Relaxed structures: P63/mmc NbSe2(0001) on P4/mmm FePt(101)

7 cells of NbSe2(0001) on 6 of FePt(101), with [1-540] along [10-1]; the film is strained by +3.0% and +0.4% in the plane and −1.0% along its normal. The learned potential PET-MAD placed the film on the substrate, for up to three pairs of terminations. DFT then relaxed up to 6 Å on each side of the interface, with the rest of the substrate held and the rest of the film rigid, and the same atoms of each slab alone.

The interface (36 Fe, 14 Nb, 36 Pt and 28 Se atoms), relaxed in r2SCAN+rVV10:
114
Lattice="0 9.2077 0 -8.1816 -4.6038 0 0 0 35.84" pbc="T T F"
Pt -6.818 -1.172 6.546
Pt -4.091 -1.172 6.546
Fe -5.454 1.13 6.546
Fe -2.727 1.13 6.546
Fe 0 1.13 6.546
Pt -6.818 3.432 6.546
Pt -4.091 3.432 6.546
Pt -1.364 3.432 6.546
Fe -5.454 5.734 6.546
Fe -2.727 5.734 6.546
Fe 0 5.734 6.546
Pt -1.364 8.036 6.546
Fe -5.454 -1.858 8.743
Pt -6.818 0.444 8.743
Pt -4.091 0.444 8.743
Pt -1.364 0.444 8.743
Fe -5.454 2.746 8.743
Fe -2.727 2.746 8.743
Fe 0 2.746 8.743
Pt -6.818 5.048 8.743
Pt -4.091 5.048 8.743
Pt -1.364 5.048 8.743
Fe -2.727 7.349 8.743
Fe 0 7.349 8.743
Pt -6.818 -2.545 10.94
Fe -5.454 -0.243 10.94
Fe -2.727 -0.243 10.94
Pt -6.818 2.059 10.94
Pt -4.091 2.059 10.94
Pt -1.364 2.059 10.94
Fe -5.454 4.361 10.94
Fe -2.727 4.361 10.94
Fe 0 4.361 10.94
Pt -4.091 6.663 10.94
Pt -1.364 6.663 10.94
Fe 0 8.965 10.94
Pt -6.831 -0.934 13.11
Pt -4.106 -0.938 13.117
Fe -5.458 1.381 13.147
Pt -6.824 3.671 13.116
Pt -4.097 3.682 13.128
Pt -1.375 3.686 13.128
Fe -5.465 5.979 13.15
Fe -0.015 5.986 13.146
Pt -1.376 8.282 13.118
Fe -2.738 1.383 13.159
Fe -0.015 1.379 13.153
Fe -2.739 5.986 13.157
Fe -5.503 -1.673 15.333
Pt -6.842 0.624 15.294
Pt -4.114 0.612 15.313
Pt -1.384 0.612 15.333
Fe -5.44 2.935 15.326
Fe -2.739 2.935 15.316
Fe -0.025 2.931 15.302
Pt -6.832 5.229 15.314
Pt -4.107 5.263 15.344
Pt -1.384 5.259 15.345
Fe -2.76 7.536 15.317
Fe -0.005 7.539 15.294
Pt -6.823 2.271 17.422
Pt -6.877 -2.364 17.484
Pt -4.148 -2.334 17.525
Fe -5.537 -0.075 17.466
Fe -2.757 -0.059 17.524
Pt -4.075 2.232 17.477
Pt -1.365 2.288 17.459
Fe -8.178 4.528 17.526
Fe -5.468 4.508 17.494
Fe -2.724 4.555 17.508
Fe -0.005 4.565 17.516
Pt -1.377 6.909 17.477
Se -6.887 0.723 19.822
Se -1.071 7.96 19.837
Se -7.996 -2.543 19.874
Se -4.496 -1.894 19.943
Se -3.42 1.442 19.889
Se -5.714 4.043 19.927
Se -2.216 4.654 19.933
Nb -6.486 -1.209 21.547
Nb -2.968 -0.543 21.526
Nb -1.797 2.674 21.543
Nb -7.686 4.664 21.51
Nb -0.613 5.988 21.524
Nb -5.366 2.02 21.552
Nb -4.136 5.331 21.573
Se -8.025 -2.558 23.14
Se -5.732 4.026 23.147
Se -1.04 7.965 23.134
Se -4.526 -1.868 23.15
Se -6.894 0.738 23.177
Se -3.384 1.418 23.155
Se -2.175 4.677 23.154
Se -6.089 -3.188 26.155
Se -4.92 0.101 26.155
Se -1.414 0.759 26.155
Se -7.258 2.732 26.155
Se -3.751 3.389 26.155
Se -0.245 4.047 26.155
Se -2.583 6.678 26.155
Nb -6.483 -1.202 27.781
Nb -2.977 -0.545 27.781
Nb -5.314 2.086 27.781
Nb -1.808 2.744 27.781
Nb -7.652 4.717 27.781
Nb -4.146 5.375 27.781
Nb -0.639 6.032 27.781
Se -6.091 -3.183 29.427
Se -4.922 0.105 29.427
Se -1.416 0.763 29.427
Se -7.26 2.736 29.427
Se -3.753 3.394 29.427
Se -0.247 4.052 29.427
Se -2.584 6.682 29.427

The strained slab of P63/mmc NbSe2(0001) alone (14 Nb and 28 Se atoms), relaxed in r2SCAN+rVV10:
42
Lattice="0 9.2077 0 -8.1816 -4.6038 0 0 0 23.04" pbc="T T F"
Se -8.069 -2.534 6.728
Se -4.563 -1.876 6.728
Se -6.9 0.755 6.728
Se -3.394 1.413 6.728
Se -5.731 4.043 6.728
Se -2.225 4.701 6.728
Se -1.056 7.99 6.728
Nb -6.51 -1.223 8.384
Nb -3.003 -0.566 8.384
Nb -5.341 2.065 8.384
Nb -1.834 2.723 8.384
Nb -7.678 4.696 8.384
Nb -4.172 5.354 8.384
Nb -0.665 6.011 8.384
Se -8.069 -2.528 10.02
Se -4.562 -1.871 10.02
Se -6.9 0.76 10.02
Se -3.393 1.418 10.02
Se -5.731 4.048 10.02
Se -2.225 4.706 10.02
Se -1.056 7.995 10.02
Se -6.103 -3.182 12.979
Se -4.934 0.107 12.979
Se -1.428 0.765 12.979
Se -7.272 2.738 12.979
Se -3.765 3.395 12.979
Se -0.259 4.053 12.979
Se -2.597 6.684 12.979
Nb -6.497 -1.196 14.604
Nb -2.991 -0.539 14.604
Nb -5.329 2.092 14.604
Nb -1.822 2.75 14.604
Nb -7.666 4.723 14.604
Nb -4.16 5.38 14.604
Nb -0.653 6.038 14.604
Se -6.105 -3.177 16.25
Se -4.936 0.111 16.25
Se -1.43 0.769 16.25
Se -7.274 2.742 16.25
Se -3.767 3.4 16.25
Se -0.261 4.058 16.25
Se -2.599 6.688 16.25
